Relaxed structures: AgTi on amorphous SiO2

The learned potential PET-MAD made the oxide and the electrode by melting and quenching. DFT then relaxed the atoms toward forces of 0.1 eV/Å.

A periodic stack of oxide and electrode (Ag35O68Si34Ti35), relaxed in r2SCAN:
172
Lattice="10.5 0 0 0 10.5 0 0 0 24.9978" pbc="T T T"
Si 6.569 5.192 0.237
O 8.974 2.977 0.404
Si 3.816 6.326 0.367
Si 4.012 0.612 0.83
O 2.977 4.976 0.75
O 5.34 6.05 0.772
O 5.36 10.171 0.798
Si 0.316 7.48 0.855
O 9.196 7.633 0.893
O 7.951 10.347 0.872
O 0.62 5.894 0.966
O 0.922 3.215 1.21
O 3.366 7.604 1.224
O 2.736 10.186 1.172
O 7.734 5.352 1.357
Si 1.564 4.7 1.492
Si 9.929 2.72 1.684
Si 8.364 6.715 1.94
O 4.103 1.775 1.969
O 1.06 8.348 2.029
Si 2.623 8.805 1.984
O 9.78 1.158 2.199
Si 8.281 0.473 2.323
O 7.335 1.758 2.561
O 7.173 7.574 2.612
O 9.454 3.704 2.873
O 9.512 6.436 3.034
O 1.681 4.746 3.111
O 5.614 3.599 3.305
Si 4.426 2.425 3.433
O 3.386 9.137 3.401
O 7.935 9.906 3.519
Si 6.732 2.498 3.864
O 3.479 6.65 3.939
Si 7.289 8.457 3.963
O 3.065 2.826 4.215
O 5.474 1.51 4.364
Si 4.124 8.099 4.414
Si 9.423 3.714 4.489
Si 1.86 3.887 4.483
O 5.726 8.408 4.547
Si 9.66 6.685 4.615
O 7.996 2.933 4.817
O 0.434 3.165 4.888
O 0.735 7.082 4.884
O 8.444 7.764 4.936
Si 2.291 6.603 5.123
O 9.308 5.187 5.188
O 2.239 5.042 5.583
O 3.157 7.923 5.831
Ag 10.086 9.355 6.99
Ag 4.068 1.339 7.163
Ag 7.879 5.845 7.345
Ag 1.207 1.021 7.401
Ag 6.771 1.497 7.466
Ag 5.684 4.104 7.878
Ti 3.035 8.728 7.867
Ag 10.362 7.029 8.258
Ag 8.706 3.261 8.524
Ti 5.375 7.031 8.525
Ag 7.841 8.347 8.652
Ti 5.373 9.768 8.711
Ag 8.939 0.528 8.816
Ag 3.064 3.374 8.965
Ag 2.447 6.273 9.043
Ti 2.916 0.475 9.428
Ti 0.86 9.344 9.578
Ag 0.696 2.194 9.912
Ag 10.402 4.933 9.891
Ti 7.625 5.41 9.964
Ti 6.367 2.556 10.109
Ti 4.724 5.255 10.253
Ti 3.739 8.316 10.545
Ti 7.209 10.08 10.943
Ag 9.185 7.839 11.032
Ag 4.774 0.483 11.211
Ti 6.232 7.398 11.166
Ag 9.738 0.18 11.404
Ag 1.405 7.249 11.511
Ti 8.878 2.913 11.599
Ti 4.021 3.058 11.866
Ti 1.595 4.573 11.87
Ti 2.2 10.389 11.942
Ti 6.469 4.279 12.11
Ag 9.184 5.561 12.572
Ag 1.205 2.123 12.659
Ti 3.944 5.758 12.732
Ti 6.706 1.69 12.799
Ti 5.247 9.103 13.137
Ti 7.874 8.952 13.335
Ti 0.146 8.966 13.392
Ti 2.813 8.47 13.637
Ag 6.539 6.412 13.816
Ag 3.987 0.997 13.922
Ti 9.379 1.116 13.928
Ti 1.268 6.122 14.138
Ti 8.021 3.689 14.42
Ti 2.758 3.906 14.418
Ti 0.108 3.577 14.639
Ti 5.331 3.557 14.605
Ti 1.355 0.38 14.973
Ag 9.19 6.837 15.098
Ag 6.828 0.681 15.323
Ti 3.939 6.626 15.281
Ti 9.252 9.613 15.687
Ti 1.361 8.23 15.778
Ag 6.582 8.436 15.781
Ti 3.911 9.431 16.002
Ag 6.738 5.63 16.421
Ti 9.496 1.753 16.473
Ag 4.295 1.68 16.562
Ti 1.507 5.454 16.661
Ag 1.706 2.588 16.792
Ag 9.305 4.63 16.88
Ag 6.81 2.941 16.978
Ag 4.183 4.472 17.082
Ag 0.932 10.236 17.584
Ag 4.961 7.335 17.713
Ag 10.04 7.484 17.742
Ag 2.381 7.871 18.185
O 7.498 10.252 19.116
O 9.355 1.652 19.363
O 1.75 1.921 19.61
O 6.636 7.352 19.624
O 6.928 2.431 19.883
O 4.364 2.663 19.859
Si 7.895 1.126 19.967
Si 7.026 8.91 19.977
O 1.393 5.743 20.111
Si 0.213 1.993 20.209
O 5.79 4.867 20.324
Si 3.025 2.204 20.628
Si 5.703 3.255 20.57
O 0.048 3.498 20.848
Si 6.465 6.247 20.867
O 5.979 9.6 21.079
Si 1.286 4.491 21.221
O 8.182 8.723 21.172
O 0.254 0.81 21.29
O 3.125 7.364 21.327
Si 1.616 6.82 21.369
O 2.547 3.512 21.475
O 7.91 5.783 21.464
O 7.911 0.748 21.578
O 3.384 0.975 21.617
O 0.675 8.078 21.733
O 5.573 7.034 21.986
Si 7.311 9.795 22.075
O 5.548 2.982 22.181
O 1.324 5.587 22.445
Si 4.167 7.645 22.538
Si 0.253 0.604 22.872
Si 3.258 0.184 23.026
O 7.931 3.005 22.993
Si 8.496 5.868 22.978
O 3.992 9.222 22.98
Si 10.36 8.319 23.123
O 9.16 7.29 23.195
O 9.778 9.848 23.217
O 1.683 0.052 23.34
O 9.588 4.735 23.447
O 10.389 2.049 23.503
Si 6.432 2.771 23.52
O 6.986 9.437 23.613
Si 9.286 3.187 23.829
O 3.742 6.723 23.802
O 7.185 5.83 23.901
O 6.436 1.306 24.138
O 3.801 1.09 24.281
O 0.811 8.042 24.415
O 6.058 3.723 24.783
Si 6.683 10.414 24.881

A periodic stack of oxide and electrode (Ag35O68Si34Ti35), relaxed in r2SCAN:
172
Lattice="10.5 0 0 0 10.5 0 0 0 26.7133" pbc="T T T"
O 2.685 7.397 0.11
O 7.19 7.583 0.277
O 5.652 5.396 0.57
Si 3.731 8.493 0.674
Si 5.477 3.845 0.988
O 6.972 3.237 1.134
O 9.643 3.937 1.09
Si 0.501 4.836 1.186
Si 6.187 6.77 1.241
O 7.485 10.076 1.205
O 1.842 3.995 1.53
O 4.905 7.726 1.483
O 3.03 9.524 1.69
Si 8.409 3.239 1.892
O 2.752 1.643 2.093
O 8.824 1.698 2.139
O 4.468 3.733 2.267
Si 2.925 3.212 2.433
O 0.24 5.924 2.358
Si 8.163 0.264 2.493
O 7.028 6.377 2.574
Si 2.724 0.172 2.763
O 9.291 9.733 3
O 8.127 4.026 3.285
O 1.289 10.36 3.412
O 7.071 0.52 3.664
Si 7.663 5.498 3.782
O 3.82 0.211 3.948
Si 0.074 6.387 3.896
O 2.593 3.503 3.993
O 0.442 7.944 4.015
Si 0.06 9.493 3.962
O 9.022 6.183 4.364
O 5 7.598 4.47
O 1.173 5.61 4.801
O 6.465 5.346 4.883
O 0.248 2.016 5.048
Si 2.378 4.605 5.157
Si 6.875 0.475 5.272
Si 5.162 6.197 5.339
O 3.797 5.339 5.441
Si 4.007 0.476 5.529
O 10.155 9.985 5.462
O 5.47 1.21 5.671
O 6.707 9.401 5.702
Si 5.356 8.503 5.819
Si 9.806 0.983 5.947
O 8.2 1.162 5.962
O 2.715 1.236 6.143
Si 1.391 2.165 6.248
O 4.141 9.501 6.219
O 1.877 3.696 6.433
O 5.494 7.107 6.703
O 0.241 1.442 7.291
Ag 8.995 7.29 8.49
Ag 1.548 7.541 8.696
Ag 1.036 4.532 8.891
Ag 6.255 6.395 9.044
Ag 7.746 9.964 9.142
Ag 4.976 0.795 9.29
Ag 5.269 3.581 9.283
Ag 4.373 8.579 9.386
Ti 10.373 1.307 9.468
Ti 2.128 10.293 9.533
Ag 3.539 5.768 9.56
Ag 7.671 2.224 9.892
Ti 10.335 9.185 10.257
Ag 2.595 2.557 10.39
Ti 10.442 6.391 10.647
Ag 7.867 4.963 10.714
Ti 10.316 3.341 11.032
Ti 8.012 7.679 11.061
Ag 6.186 9.782 11.513
Ag 5.143 7.203 11.626
Ti 2.109 7.908 11.67
Ag 3.514 10.217 11.737
Ti 8.663 0.329 11.763
Ag 5.306 1.935 11.812
Ag 2.065 5.148 11.821
Ti 0.884 0.608 11.902
Ti 4.825 4.508 11.857
Ti 7.697 3.07 12.662
Ti 10.067 8.28 12.791
Ti 9.68 5.386 13.008
Ti 6.854 5.821 13.383
Ag 10.304 2.58 13.59
Ti 7.579 8.541 13.758
Ag 3.635 1.279 13.911
Ag 4.782 8.933 13.863
Ti 2.485 3.775 13.976
Ti 4.043 6.205 14
Ti 6.582 0.887 14.1
Ti 1.975 9.336 14.199
Ti 9.198 0.256 14.289
Ti 5.304 3.783 14.424
Ti 1.241 6.575 14.407
Ag 8.1 3.577 15.151
Ti 8.803 6.322 15.472
Ag 1.159 1.126 15.572
Ti 10.138 8.693 15.636
Ti 0.355 4.225 15.67
Ti 6.077 7.257 15.717
Ti 4.367 10.277 16.068
Ti 3.045 7.81 16.211
Ti 7.454 9.671 16.166
Ti 2.941 5.213 16.289
Ag 3.434 2.491 16.359
Ag 6.224 2.004 16.624
Ti 9.031 1.486 16.673
Ti 6.245 4.909 16.819
Ti 0.431 6.697 17.289
Ti 1.744 9.723 17.468
Ag 9.003 4.267 17.735
Ag 1.128 2.973 17.911
Ti 8.045 7.076 17.899
Ag 5.206 8.617 18.023
Ag 9.519 9.644 18.193
Ag 4.155 0.908 18.546
Ag 3.996 4.011 18.635
Ag 7.063 0.482 18.738
Ag 3.03 6.774 18.711
O 9.729 6.709 19.011
Ag 6.732 3.351 19.135
Ag 5.778 6.081 19.291
Ag 7.052 8.568 20.006
Si 1.017 9.204 20.031
O 1.23 2.426 20.467
Si 10.332 6.556 20.518
O 0.51 5.084 20.652
O 1.014 7.656 20.733
O 2.184 10.308 20.672
O 10.159 9.723 20.914
Si 0.482 3.627 21.312
Si 1.888 1.215 21.399
O 9.46 3.165 21.494
O 9.126 6.685 21.625
O 6.888 2.908 22.001
O 3.154 1.989 22.089
O 8.606 0.764 22.308
O 3.982 7.223 22.272
Si 9.996 10.424 22.344
Si 8.399 2.341 22.366
O 6.81 7.731 22.497
O 0.77 0.913 22.562
O 1.275 3.714 22.742
O 3.731 4.624 22.681
Si 8.059 6.709 22.833
Si 2.821 3.307 23.003
O 7.335 5.306 23.116
Si 5.298 7.787 23.104
Si 6.966 3.784 23.416
Si 3.739 6.056 23.437
O 5.004 9.284 23.607
O 9.915 9.453 23.605
O 8.315 2.965 23.899
O 8.793 7.184 24.195
O 5.083 6.603 24.254
O 5.705 3.592 24.369
O 3.157 2.9 24.531
O 2.51 6.066 24.486
Si 9.774 8.352 24.749
O 5.027 1.062 24.846
Si 5.263 9.993 25.032
Si 4.646 2.595 25.079
O 0.734 7.804 25.101
O 6.792 9.711 25.443
Si 1.7 6.701 25.744
O 9.181 8.998 26.114
O 4.293 9.369 26.154
O 0.802 5.58 26.497
O 4.675 2.961 26.631
Si 7.664 9.091 26.646

A periodic stack of oxide and electrode (Ag35O68Si34Ti35), relaxed in r2SCAN:
172
Lattice="10.5 0 0 0 10.5 0 0 0 27.8447" pbc="T T T"
O 4.965 1.837 0.047
Si 9.229 7.72 1.006
O 7.805 8.486 1.079
Si 6.383 9.237 1.088
O 2.984 0.599 1.178
Si 5.606 1.734 1.527
O 6.389 0.307 1.601
O 10.258 8.814 1.562
O 6.253 3.21 1.926
O 9.528 6.378 1.888
O 5.53 8.289 2.061
O 0.726 0.544 2.199
Si 2.249 0.961 2.6
O 1.639 6.158 2.616
O 4.432 1.996 2.705
Si 10.281 9.891 2.74
O 3.952 4.717 2.843
Si 5.03 3.52 3.029
Si 0.084 5.859 3.034
O 8.838 10.492 3.225
O 1.857 2.399 3.289
O 10.498 4.268 3.276
Si 2.977 5.885 3.505
O 3.825 7.252 3.593
Si 5.333 7.789 3.557
O 2.882 10.46 3.724
Si 0.602 3.036 4.144
O 0.422 9.236 4.074
O 6.304 6.625 4.202
O 9.764 2.133 4.401
O 10.186 6.569 4.427
O 5.687 3.62 4.479
O 5.637 9.065 4.52
Si 8.746 0.887 4.596
O 7.182 1.175 4.923
O 2.501 5.57 5.005
Si 3.112 0.01 5.325
O 4.343 1.098 5.506
O 1.279 3.408 5.575
Si 0.292 9.677 5.623
O 9.417 0.028 5.825
Si 6.715 6.56 5.789
O 1.602 0.096 5.99
Si 5.93 1.135 5.99
Si 9.824 6.875 5.961
O 8.21 7.078 6.011
Si 5.452 3.838 6.065
Si 5.285 9.003 6.114
O 3.676 9.192 6.125
Si 2.302 4.526 6.281
O 3.885 3.944 6.364
O 6.396 5.11 6.436
O 0.095 8.27 6.419
O 5.745 7.563 6.653
O 6.053 2.522 6.82
O 6.063 10.238 6.832
O 10.208 5.749 7.021
Ti 0.867 5.405 8.448
Ag 3.454 4.581 8.841
Ag 9.92 0.755 8.909
Ag 0.122 8.347 8.95
Ag 5.779 5.975 9.044
Ag 2.908 7.487 9.121
Ag 9.362 3.486 9.172
Ag 2.062 10.362 9.399
Ag 4.267 1.836 9.687
Ag 7.664 8.251 9.659
Ti 1.594 2.873 10.02
Ag 6.74 3.158 10.006
Ti 4.783 9.641 10.44
Ag 7.473 0.493 10.545
Ag 7.575 5.681 11.041
Ti 2.105 5.523 11.123
Ti 4.771 7.121 11.245
Ti 9.879 9.77 11.225
Ti 4.484 4.144 11.348
Ti 9.952 7.035 11.268
Ti 9.829 1.93 11.556
Ti 10.217 4.416 11.582
Ti 2.147 8.301 11.654
Ti 2.748 0.745 11.793
Ti 5.588 1.343 12.287
Ti 7.312 8.592 12.314
Ti 1.95 3.232 12.665
Ti 7.443 3.357 12.809
Ti 4.341 9.193 13.015
Ti 3.428 6.189 13.343
Ag 6.122 6.04 13.435
Ti 8.344 0.6 13.54
Ag 0.749 0.496 13.563
Ti 8.836 6.064 13.643
Ti 9.821 8.509 13.565
Ti 4.744 3.526 13.802
Ti 0.875 5.866 13.794
Ti 9.816 3.099 14.133
Ag 3.472 1.186 14.393
Ag 1.99 8.597 14.583
Ag 6.128 10.111 14.691
Ti 6.359 2.297 15.147
Ag 2.372 3.844 15.273
Ag 4.747 7.711 15.293
Ti 7.599 7.915 15.252
Ti 7.759 4.691 15.486
Ag 9.595 10.023 15.911
Ti 1.077 1.618 16.037
Ag 4.998 5.04 16.02
Ti 10.006 7.088 15.993
Ti 2.431 6.399 16.171
Ti 8.708 2.19 16.428
Ti 10.438 4.474 16.366
Ag 3.824 9.953 16.518
Ti 4.097 2.502 16.886
Ti 6.231 0.69 17.195
Ag 1.293 8.893 17.382
Ti 6.618 3.431 17.764
Ag 5.775 7.074 17.836
Ag 8.357 6.036 17.928
Ag 7.938 8.935 17.947
Ag 1.658 3.245 18.298
Ag 10.312 0.797 18.396
Ag 0.854 6.072 18.463
Ag 2.629 0.619 18.638
Ag 3.947 4.838 18.563
Ag 9.381 3.551 18.781
Ag 5.201 9.57 19.063
Ag 7.686 1.232 19.357
Ag 4.896 2.022 19.471
O 9.247 8.958 20.419
O 1.639 8.221 20.986
O 7.224 7.376 21.264
Si 0.185 8.884 21.296
O 4.455 7.97 21.435
O 0.52 10.456 21.503
O 2.827 5.995 21.673
Si 8.376 8.43 21.742
Si 2.882 7.605 21.843
O 5.384 5.525 21.929
Si 5.776 7.113 21.984
O 1.081 2.327 22.415
O 9.845 8.063 22.477
O 3.369 3.667 22.601
Si 3.923 5.177 22.569
Si 0.61 0.841 22.833
O 7.618 9.394 22.833
Si 1.935 3.367 23.317
O 2.675 7.94 23.428
O 5.999 7.537 23.537
O 1.091 4.725 23.665
O 9.766 0.765 23.8
O 1.518 0.089 23.996
O 3.962 5.785 24.085
Si 6.882 8.751 24.157
O 2.244 2.656 24.726
Si 3.186 7.073 24.726
Si 0.215 0.135 25.02
O 9.998 6.408 25.032
O 5.864 9.735 24.952
Si 0.77 5.402 25.13
O 7.986 8.133 25.167
O 1.979 6.399 25.573
O 10.328 9.176 25.579
Si 9.463 7.785 25.734
O 4.018 8.026 25.729
O 0.4 1.32 26.128
Si 1.379 2.642 26.095
O 0.637 4.108 26.154
Si 4.797 9.389 26.153
O 3.704 0.063 26.467
O 2.472 2.402 27.248
O 9.466 7.401 27.296
O 5.691 9.169 27.479
Si 3.495 1.205 27.619
